Relaxed structures: Pmc21 InGaN2(100) [wurtzite (11-20)] on P63/mmc YCuO2(11-20)

2 cells of InGaN2(100) on 1 of YCuO2(11-20), with [010] along [1-100]; the film is strained by +4.2% and +4.1% in the plane and −2.5% along its normal. The learned potential PET-MAD placed the film on the substrate, for up to three pairs of terminations. DFT then relaxed up to 6 Å on each side of the interface, with the rest of the substrate held and the rest of the film rigid, and the same atoms of each slab alone.

The interface (22 Cu, 28 Ga, 28 In, 56 N, 44 O and 22 Y atoms), relaxed in r2SCAN+rVV10:
200
Lattice="6.0948 0 0 0 11.3472 0 0 0 53.76" pbc="T T F"
O 4.213 1.042 6.602
O 4.219 4.618 6.612
O 1.883 6.714 6.604
O 1.874 10.29 6.615
Cu 4.247 2.83 6.708
Y 6.092 5.678 6.668
Cu 1.859 8.502 6.711
Y 6.092 11.343 6.671
Y 3.046 0 8.171
Y 3.046 5.668 8.171
O 0.992 1.038 8.268
Cu 0.941 2.838 8.309
O 0.99 4.637 8.268
O 5.099 6.71 8.27
Cu 5.145 8.509 8.313
O 5.1 10.308 8.273
O 4.061 1.022 10.017
Cu 4.072 2.836 10.002
O 4.062 4.65 10.02
O 2.033 6.694 10.017
Cu 2.027 8.509 10.001
O 2.033 10.323 10.018
Y 0 0.001 10.063
Y 6.094 5.674 10.062
Y 3.047 0 11.78
O 1.016 1.024 11.78
Cu 1.016 2.837 11.78
O 1.016 4.649 11.78
Y 3.047 5.674 11.78
O 5.079 6.698 11.78
Cu 5.079 8.51 11.78
O 5.079 10.323 11.78
Y 0 0 13.539
O 4.063 1.024 13.539
Cu 4.063 2.837 13.539
O 4.063 4.649 13.539
Y 0 5.674 13.539
O 2.032 6.698 13.539
Cu 2.032 8.51 13.539
O 2.032 10.323 13.539
Y 3.047 0 15.299
O 1.016 1.024 15.299
Cu 1.016 2.837 15.299
O 1.016 4.649 15.299
Y 3.047 5.674 15.299
O 5.079 6.698 15.299
Cu 5.079 8.51 15.299
O 5.079 10.323 15.299
Y 0 0 17.058
O 4.063 1.024 17.058
Cu 4.063 2.837 17.058
O 4.063 4.649 17.058
Y 0 5.674 17.058
O 2.032 6.698 17.058
Cu 2.032 8.51 17.058
O 2.032 10.323 17.058
Y 3.047 0 18.817
O 1.016 1.024 18.817
Cu 1.016 2.837 18.817
O 1.016 4.649 18.817
Y 3.047 5.674 18.817
O 5.079 6.698 18.817
Cu 5.079 8.51 18.817
O 5.079 10.323 18.817
O 1.944 6.722 20.529
Cu 1.98 8.521 20.52
Y 0.026 0.037 20.565
O 4.081 1.027 20.579
Cu 4.019 2.846 20.642
O 3.99 4.667 20.618
Y 6.049 5.618 20.558
O 2.047 10.317 20.571
O 1.125 0.999 22.333
Cu 1.103 2.802 22.302
O 1.001 4.604 22.312
O 5.188 10.249 22.326
Y 2.948 5.824 22.357
O 5.068 6.671 22.36
Cu 5.171 8.46 22.362
Y 3.13 11.297 22.363
O 4.353 1.083 23.783
Cu 3.994 2.868 23.91
O 3.854 4.703 23.992
Y 6.038 5.547 24.017
Y 0.099 11.247 24.015
O 1.81 6.687 24.16
O 2.21 10.431 24.297
Cu 2.086 8.533 24.526
In 3.344 0.142 25.917
In 3.288 5.802 25.894
N 3.238 2.256 26.15
N 3.392 7.957 26.1
N 5.415 10.775 26.125
N 5.441 5.156 26.204
In 5.369 8.651 26.164
In 5.191 3.038 26.275
N 0.466 2.079 27.613
Ga 2.271 2.921 27.643
N 2.193 4.936 27.562
N 0.563 7.769 27.624
Ga 2.367 8.621 27.642
N 2.187 10.608 27.578
Ga 0.372 0.066 27.658
Ga 0.397 5.766 27.685
In 3.353 0.106 29.225
In 3.369 5.769 29.224
N 3.29 2.338 29.295
In 5.423 2.938 29.317
N 5.509 5.168 29.314
N 3.325 8.006 29.288
In 5.454 8.619 29.291
N 5.498 10.844 29.299
Ga 0.407 0.115 30.897
N 0.525 2.117 30.899
Ga 2.337 2.944 30.898
N 2.219 4.952 30.897
Ga 0.407 5.789 30.897
N 0.525 7.79 30.899
Ga 2.337 8.617 30.898
N 2.219 10.626 30.897
In 3.38 0.107 32.525
N 3.32 2.34 32.527
In 5.457 2.954 32.529
N 5.512 5.183 32.526
In 3.38 5.781 32.525
N 3.32 8.014 32.527
In 5.457 8.628 32.529
N 5.512 10.856 32.526
Ga 0.407 0.115 34.156
N 0.525 2.117 34.158
Ga 2.337 2.944 34.156
N 2.219 4.952 34.155
Ga 0.407 5.789 34.156
N 0.525 7.79 34.158
Ga 2.337 8.617 34.156
N 2.219 10.626 34.155
In 3.38 0.107 35.784
N 3.32 2.34 35.786
In 5.457 2.954 35.787
N 5.512 5.183 35.785
In 3.38 5.781 35.784
N 3.32 8.014 35.786
In 5.457 8.628 35.787
N 5.512 10.856 35.785
Ga 0.407 0.115 37.414
N 0.525 2.117 37.416
Ga 2.337 2.944 37.415
N 2.219 4.952 37.413
Ga 0.407 5.789 37.414
N 0.525 7.79 37.416
Ga 2.337 8.617 37.415
N 2.219 10.626 37.413
In 3.38 0.107 39.042
N 3.32 2.34 39.044
In 5.457 2.954 39.045
N 5.512 5.183 39.043
In 3.38 5.781 39.042
N 3.32 8.014 39.044
In 5.457 8.628 39.045
N 5.512 10.856 39.043
Ga 0.407 0.115 40.673
N 0.525 2.117 40.675
Ga 2.337 2.944 40.673
N 2.219 4.952 40.672
Ga 0.407 5.789 40.673
N 0.525 7.79 40.675
Ga 2.337 8.617 40.673
N 2.219 10.626 40.672
In 3.38 0.107 42.301
N 3.32 2.34 42.303
In 5.457 2.954 42.304
N 5.512 5.183 42.302
In 3.38 5.781 42.301
N 3.32 8.014 42.303
In 5.457 8.628 42.304
N 5.512 10.856 42.302
Ga 0.42 0.117 43.889
N 0.507 2.123 43.941
Ga 2.319 2.952 43.888
N 2.233 4.96 43.941
Ga 0.42 5.79 43.889
N 0.507 7.796 43.941
Ga 2.319 8.626 43.888
N 2.233 10.634 43.941
N 3.323 2.313 45.539
N 5.509 5.149 45.538
N 3.323 7.986 45.539
N 5.509 10.822 45.538
In 3.416 0.083 45.644
In 5.418 2.92 45.646
In 3.416 5.757 45.644
In 5.418 8.594 45.646
Ga 0.649 0.188 46.858
Ga 2.088 3.025 46.858
Ga 0.649 5.862 46.858
Ga 2.088 8.698 46.858
N 2.182 4.85 47.146
N 2.182 10.523 47.146
N 0.556 2.013 47.15
N 0.556 7.686 47.15

The strained slab of Pmc21 InGaN2(100) [wurtzite (11-20)] alone (28 Ga, 28 In and 56 N atoms), relaxed in r2SCAN+rVV10:
112
Lattice="6.0948 0 0 0 11.3472 0 0 0 34.56" pbc="T T F"
In 3.522 0.234 6.841
N 3.358 2.298 6.765
In 5.3 3.071 6.842
N 5.464 5.134 6.765
In 3.522 5.908 6.841
N 3.358 7.971 6.765
In 5.3 8.744 6.842
N 5.464 10.808 6.765
N 0.529 2.109 8.248
N 2.198 4.946 8.247
N 0.529 7.782 8.248
N 2.198 10.619 8.247
Ga 0.395 0.105 8.27
Ga 2.332 2.942 8.269
Ga 0.395 5.778 8.27
Ga 2.332 8.615 8.269
In 3.37 0.112 9.935
N 3.308 2.348 9.949
In 5.453 2.95 9.936
In 3.37 5.785 9.935
N 3.308 8.021 9.949
In 5.453 8.624 9.936
N 5.514 5.186 9.95
N 5.514 10.859 9.95
Ga 0.398 0.12 11.556
N 0.516 2.122 11.558
Ga 2.328 2.948 11.557
N 2.21 4.957 11.556
Ga 0.398 5.793 11.556
N 0.516 7.795 11.558
Ga 2.328 8.622 11.557
N 2.21 10.63 11.556
In 3.37 0.112 13.184
N 3.311 2.345 13.186
In 5.447 2.959 13.188
N 5.503 5.187 13.185
In 3.37 5.785 13.184
N 3.311 8.018 13.186
In 5.447 8.632 13.188
N 5.503 10.861 13.185
Ga 0.398 0.12 14.815
N 0.516 2.122 14.816
Ga 2.328 2.948 14.815
N 2.21 4.957 14.814
Ga 0.398 5.793 14.815
N 0.516 7.795 14.816
Ga 2.328 8.622 14.815
N 2.21 10.63 14.814
In 3.37 0.112 16.443
N 3.311 2.345 16.445
In 5.447 2.959 16.446
N 5.503 5.187 16.444
In 3.37 5.785 16.443
N 3.311 8.018 16.445
In 5.447 8.632 16.446
N 5.503 10.861 16.444
Ga 0.398 0.12 18.073
N 0.516 2.122 18.075
Ga 2.328 2.948 18.074
N 2.21 4.957 18.072
Ga 0.398 5.793 18.073
N 0.516 7.795 18.075
Ga 2.328 8.622 18.074
N 2.21 10.63 18.072
In 3.37 0.112 19.701
N 3.311 2.345 19.703
In 5.447 2.959 19.704
N 5.503 5.187 19.702
In 3.37 5.785 19.701
N 3.311 8.018 19.703
In 5.447 8.632 19.704
N 5.503 10.861 19.702
Ga 0.398 0.12 21.332
N 0.516 2.122 21.333
Ga 2.328 2.948 21.332
N 2.21 4.957 21.331
Ga 0.398 5.793 21.332
N 0.516 7.795 21.333
Ga 2.328 8.622 21.332
N 2.21 10.63 21.331
In 3.37 0.112 22.96
N 3.311 2.345 22.961
In 5.447 2.959 22.963
N 5.503 5.187 22.961
In 3.37 5.785 22.96
N 3.311 8.018 22.961
In 5.447 8.632 22.963
N 5.503 10.861 22.961
Ga 0.41 0.121 24.547
Ga 2.31 2.957 24.547
Ga 0.41 5.795 24.547
Ga 2.31 8.631 24.547
N 0.498 2.127 24.6
N 2.223 4.965 24.599
N 0.498 7.801 24.6
N 2.223 10.638 24.599
N 3.314 2.317 26.198
N 5.5 5.154 26.198
N 3.314 7.991 26.198
N 5.5 10.827 26.198
In 3.407 0.088 26.303
In 5.409 2.925 26.305
In 3.407 5.761 26.303
In 5.409 8.598 26.305
Ga 0.64 0.193 27.517
Ga 2.079 3.029 27.517
Ga 0.64 5.866 27.517
Ga 2.079 8.703 27.517
N 0.547 2.017 27.809
N 2.172 4.854 27.805
N 0.547 7.691 27.809
N 2.172 10.528 27.805

The interface (22 Cu, 28 Ga, 28 In, 56 N, 44 O and 22 Y atoms), relaxed in r2SCAN+rVV10:
200
Lattice="6.0948 0 0 0 11.3472 0 0 0 53.76" pbc="T T F"
O 4.213 1.042 6.62
O 4.219 4.618 6.629
O 1.883 6.714 6.621
O 1.874 10.29 6.633
Cu 4.247 2.83 6.725
Y 6.092 5.678 6.685
Cu 1.859 8.502 6.729
Y 6.092 11.343 6.688
Y 3.046 0 8.188
Y 3.046 5.668 8.188
O 0.992 1.038 8.286
Cu 0.941 2.838 8.326
O 0.99 4.637 8.286
O 5.099 6.71 8.287
Cu 5.145 8.509 8.331
O 5.1 10.308 8.291
O 4.061 1.022 10.034
Cu 4.072 2.836 10.019
O 4.062 4.65 10.037
O 2.033 6.694 10.034
Cu 2.027 8.509 10.018
O 2.033 10.323 10.036
Y 0 0.001 10.08
Y 6.094 5.674 10.079
Y 3.047 0 11.797
O 1.016 1.024 11.797
Cu 1.016 2.837 11.797
O 1.016 4.649 11.797
Y 3.047 5.674 11.797
O 5.079 6.698 11.797
Cu 5.079 8.51 11.797
O 5.079 10.323 11.797
Y 0 0 13.556
O 4.063 1.024 13.556
Cu 4.063 2.837 13.556
O 4.063 4.649 13.556
Y 0 5.674 13.556
O 2.032 6.698 13.556
Cu 2.032 8.51 13.556
O 2.032 10.323 13.556
Y 3.047 0 15.316
O 1.016 1.024 15.316
Cu 1.016 2.837 15.316
O 1.016 4.649 15.316
Y 3.047 5.674 15.316
O 5.079 6.698 15.316
Cu 5.079 8.51 15.316
O 5.079 10.323 15.316
Y 0 0 17.075
O 4.063 1.024 17.075
Cu 4.063 2.837 17.075
O 4.063 4.649 17.075
Y 0 5.674 17.075
O 2.032 6.698 17.075
Cu 2.032 8.51 17.075
O 2.032 10.323 17.075
Y 3.047 0 18.835
O 1.016 1.024 18.835
Cu 1.016 2.837 18.835
O 1.016 4.649 18.835
Y 3.047 5.674 18.835
O 5.079 6.698 18.835
Cu 5.079 8.51 18.835
O 5.079 10.323 18.835
O 4.108 4.613 20.549
O 1.934 10.27 20.526
Y 6.044 0.048 20.554
O 3.974 0.982 20.647
Cu 4.029 2.795 20.631
Y 0.041 5.642 20.576
O 2.085 6.659 20.642
Cu 2.005 8.461 20.564
Cu 1.089 2.826 22.338
O 1.152 4.636 22.349
Cu 5.094 8.507 22.276
O 5.002 10.299 22.28
O 0.983 1.022 22.361
Y 3.195 5.542 22.411
O 5.163 6.721 22.356
Y 2.903 11.121 22.396
O 4.578 4.351 23.574
Cu 4.095 2.638 23.92
O 1.627 9.99 23.862
Y 6.003 11.276 23.945
Y 0.124 5.714 23.982
O 3.784 0.793 24.18
Cu 2.084 8.275 24.285
O 2.332 6.388 24.519
N 3.706 8.393 26.019
Ga 3.728 0.808 26.13
N 3.656 2.727 26.122
N 5.274 5.575 26.102
Ga 3.505 6.475 26.095
N 5.41 11.147 26.177
Ga 5.181 3.72 26.445
Ga 5.266 9.293 26.471
N 2.586 0.138 27.626
In 2.434 3.604 27.632
In 2.478 9.268 27.57
In 0.482 0.753 27.668
N 0.344 2.977 27.715
N 2.513 5.823 27.683
In 0.405 6.426 27.652
N 0.396 8.619 27.768
Ga 3.552 0.763 29.3
N 3.632 2.767 29.301
N 5.333 5.597 29.308
Ga 3.528 6.444 29.303
N 3.641 8.455 29.28
N 5.362 11.279 29.305
Ga 5.432 3.599 29.373
Ga 5.449 9.278 29.377
N 2.551 0.157 30.933
In 0.419 0.754 30.932
N 0.359 2.987 30.934
In 2.495 3.601 30.935
N 2.551 5.83 30.933
In 0.419 6.428 30.932
N 0.359 8.661 30.934
In 2.495 9.275 30.935
Ga 3.541 0.762 32.562
N 3.659 2.764 32.564
Ga 5.471 3.591 32.563
N 5.353 5.599 32.561
Ga 3.541 6.436 32.562
N 3.659 8.438 32.564
Ga 5.471 9.265 32.563
N 5.353 11.273 32.561
N 2.551 0.157 34.191
In 0.419 0.754 34.191
N 0.359 2.987 34.192
In 2.495 3.601 34.194
N 2.551 5.83 34.191
In 0.419 6.428 34.191
N 0.359 8.661 34.192
In 2.495 9.275 34.194
Ga 3.541 0.762 35.821
N 3.659 2.764 35.822
Ga 5.471 3.591 35.821
N 5.353 5.599 35.82
Ga 3.541 6.436 35.821
N 3.659 8.438 35.822
Ga 5.471 9.265 35.821
N 5.353 11.273 35.82
N 2.551 0.157 37.45
In 0.419 0.754 37.449
N 2.551 5.83 37.45
In 0.419 6.428 37.449
N 0.359 2.987 37.45
In 2.495 3.601 37.452
N 0.359 8.661 37.45
In 2.495 9.275 37.452
Ga 3.541 0.762 39.079
N 3.659 2.764 39.081
Ga 5.471 3.591 39.08
N 5.353 5.599 39.078
Ga 3.541 6.436 39.079
N 3.659 8.438 39.081
Ga 5.471 9.265 39.08
N 5.353 11.273 39.078
N 2.551 0.157 40.708
In 0.419 0.754 40.707
N 0.359 2.987 40.709
In 2.495 3.601 40.711
N 2.551 5.83 40.708
In 0.419 6.428 40.707
N 0.359 8.661 40.709
In 2.495 9.275 40.711
Ga 3.541 0.762 42.338
N 3.659 2.764 42.339
Ga 5.471 3.591 42.338
N 5.353 5.599 42.337
Ga 3.541 6.436 42.338
N 3.659 8.438 42.339
Ga 5.471 9.265 42.338
N 5.353 11.273 42.337
In 0.417 0.759 43.946
In 0.417 6.433 43.946
N 2.56 0.159 43.954
N 0.358 2.995 43.955
In 2.502 3.598 43.952
N 2.56 5.832 43.954
N 0.358 8.668 43.955
In 2.502 9.271 43.952
Ga 3.542 0.75 45.629
N 3.67 2.755 45.648
Ga 5.473 3.588 45.63
N 5.346 5.594 45.645
Ga 3.542 6.423 45.629
N 3.67 8.429 45.648
Ga 5.473 9.261 45.63
N 5.346 11.268 45.645
In 0.583 0.88 47.035
In 2.336 3.714 47.04
In 0.583 6.553 47.035
In 2.336 9.388 47.04
N 2.519 0.097 47.136
N 0.398 2.936 47.142
N 2.519 5.77 47.136
N 0.398 8.609 47.142

The strained slab of Pmc21 InGaN2(100) [wurtzite (11-20)] alone (28 Ga, 28 In and 56 N atoms), relaxed in r2SCAN+rVV10:
112
Lattice="6.0948 0 0 0 11.3472 0 0 0 34.56" pbc="T T F"
N 3.693 2.672 6.758
N 5.322 5.509 6.757
N 3.693 8.346 6.758
N 5.322 11.182 6.757
Ga 3.791 0.849 7.048
Ga 5.224 3.686 7.048
Ga 3.791 6.522 7.048
Ga 5.224 9.359 7.049
In 0.459 0.735 8.258
In 2.462 3.572 8.259
In 0.459 6.408 8.258
In 2.462 9.245 8.259
N 2.552 0.119 8.366
N 0.369 2.955 8.366
N 2.552 5.792 8.366
N 0.369 8.629 8.366
Ga 3.56 0.759 10.01
N 3.645 2.766 9.966
Ga 5.457 3.593 10.011
N 5.37 5.6 9.964
Ga 3.56 6.433 10.01
N 3.645 8.439 9.966
Ga 5.457 9.267 10.011
N 5.37 11.274 9.964
N 2.556 0.153 11.598
In 0.424 0.751 11.598
N 0.364 2.984 11.599
In 2.501 3.598 11.601
N 2.556 5.827 11.598
In 0.424 6.425 11.598
N 0.364 8.658 11.599
In 2.501 9.271 11.601
Ga 3.546 0.759 13.228
N 3.664 2.761 13.23
Ga 5.476 3.588 13.228
N 5.358 5.596 13.227
Ga 3.546 6.433 13.228
N 3.664 8.434 13.23
Ga 5.476 9.261 13.228
N 5.358 11.27 13.227
N 2.556 0.153 14.857
In 0.424 0.751 14.856
N 0.364 2.984 14.858
In 2.501 3.598 14.859
N 2.556 5.827 14.857
In 0.424 6.425 14.856
N 0.364 8.658 14.858
In 2.501 9.271 14.859
Ga 3.546 0.759 16.486
N 3.664 2.761 16.488
Ga 5.476 3.588 16.487
N 5.358 5.596 16.486
Ga 3.546 6.433 16.486
N 3.664 8.434 16.488
Ga 5.476 9.261 16.487
N 5.358 11.27 16.486
N 2.556 0.153 18.115
In 0.424 0.751 18.114
N 0.364 2.984 18.116
In 2.501 3.598 18.118
N 2.556 5.827 18.115
In 0.424 6.425 18.114
N 0.364 8.658 18.116
In 2.501 9.271 18.118
Ga 3.546 0.759 19.745
N 3.664 2.761 19.747
Ga 5.476 3.588 19.745
N 5.358 5.596 19.744
Ga 3.546 6.433 19.745
N 3.664 8.434 19.747
Ga 5.476 9.261 19.745
N 5.358 11.27 19.744
N 2.556 0.153 21.374
In 0.424 0.751 21.373
N 0.364 2.984 21.375
In 2.501 3.598 21.376
N 2.556 5.827 21.374
In 0.424 6.425 21.373
N 0.364 8.658 21.375
In 2.501 9.271 21.376
Ga 3.546 0.759 23.003
N 3.664 2.761 23.005
Ga 5.476 3.588 23.004
N 5.358 5.596 23.003
Ga 3.546 6.433 23.003
N 3.664 8.434 23.005
Ga 5.476 9.261 23.004
N 5.358 11.27 23.003
N 2.566 0.155 24.619
In 0.423 0.756 24.612
N 0.364 2.991 24.621
In 2.507 3.594 24.618
N 2.566 5.829 24.619
In 0.423 6.429 24.612
N 0.364 8.665 24.621
In 2.507 9.268 24.618
Ga 3.547 0.746 26.294
N 3.675 2.752 26.314
Ga 5.478 3.584 26.296
N 5.351 5.591 26.311
Ga 3.547 6.42 26.294
N 3.675 8.425 26.314
Ga 5.478 9.258 26.296
N 5.351 11.264 26.311
In 0.588 0.876 27.7
In 2.341 3.711 27.705
In 0.588 6.55 27.7
In 2.341 9.384 27.705
N 2.524 0.093 27.801
N 0.403 2.932 27.808
N 2.524 5.767 27.801
N 0.403 8.606 27.808
